Relaxed structures from a DFT study of the gas-phase reaction Si(CH3)2(N(CH3)2)2 + cyclo[OSiH2OSiH2] → Si(CH3)2(N(CH3)2)(OSiH2OSiH2N(CH3)2); second reactant: a molecular model of a siloxane ring of two Si, surface modeled: silica

They can include metastable forms and fragments. Learned potentials proposed many of the starting structures.

A free molecule (6 C, 22 H, 2 N, 2 O and 3 Si atoms, singlet), relaxed in ωB97X-D3(BJ):
35
pbc="F F F"
C -3.543 -0.471 2.273
H -3.865 -1.528 2.204
H -4.366 0.101 2.738
H -2.676 -0.424 2.95
N -3.199 0.086 0.978
C -4.3 0.086 0.033
H -3.986 0.544 -0.919
H -4.668 -0.936 -0.185
H -5.151 0.673 0.423
Si -1.581 0.134 0.433
H -0.757 0.488 1.609
H -1.529 1.123 -0.67
O -1.056 -1.323 -0.138
Si -0.214 -1.871 -1.423
H -0.471 -3.322 -1.558
H -0.662 -1.145 -2.641
O 1.39 -1.653 -1.228
Si 2.242 -0.531 -0.363
C 2.297 -1.016 1.432
H 2.964 -0.366 2.019
H 2.681 -2.046 1.511
H 1.294 -0.993 1.885
C 3.952 -0.499 -1.102
H 3.915 -0.226 -2.169
H 4.588 0.237 -0.584
H 4.436 -1.485 -1.024
N 1.402 0.973 -0.536
C 1.251 1.504 -1.882
H 0.311 2.078 -1.97
H 1.21 0.686 -2.617
H 2.086 2.176 -2.164
C 1.491 2.02 0.465
H 2.353 2.697 0.295
H 1.586 1.589 1.471
H 0.576 2.639 0.455

The reactants' complex (6 C, 22 H, 2 N, 2 O and 3 Si atoms, singlet), relaxed in ωB97X-D3(BJ):
35
pbc="F F F"
C 0.889 -0.358 2.621
H 1.902 0.02 2.384
H 0.907 -1.454 2.547
H 0.672 -0.1 3.674
N -0.117 0.208 1.741
C -0.229 1.651 1.879
H 0.715 2.163 1.614
H -1.017 2.046 1.226
H -0.475 1.916 2.923
Si -0.818 -0.658 0.448
C -1.159 -2.418 0.981
H -0.291 -2.952 1.392
H -1.941 -2.401 1.757
H -1.545 -3.009 0.135
C -2.42 0.107 -0.098
H -2.274 1.065 -0.611
H -2.963 -0.574 -0.771
H -3.051 0.266 0.791
N 0.319 -0.78 -0.98
C -0.403 -1.04 -2.24
H -1.005 -1.963 -2.178
H 0.324 -1.153 -3.059
H -1.056 -0.19 -2.471
C 1.327 -1.834 -0.767
H 0.882 -2.838 -0.836
H 2.116 -1.746 -1.531
H 1.794 -1.717 0.22
O -0.071 1.798 -1.267
Si 0.672 3.282 -1.457
H 0.355 4.219 -0.347
H 0.319 3.933 -2.745
O 2.146 2.586 -1.395
Si 1.433 0.985 -1.206
H 2.097 0.605 0.062
H 1.965 0.336 -2.433
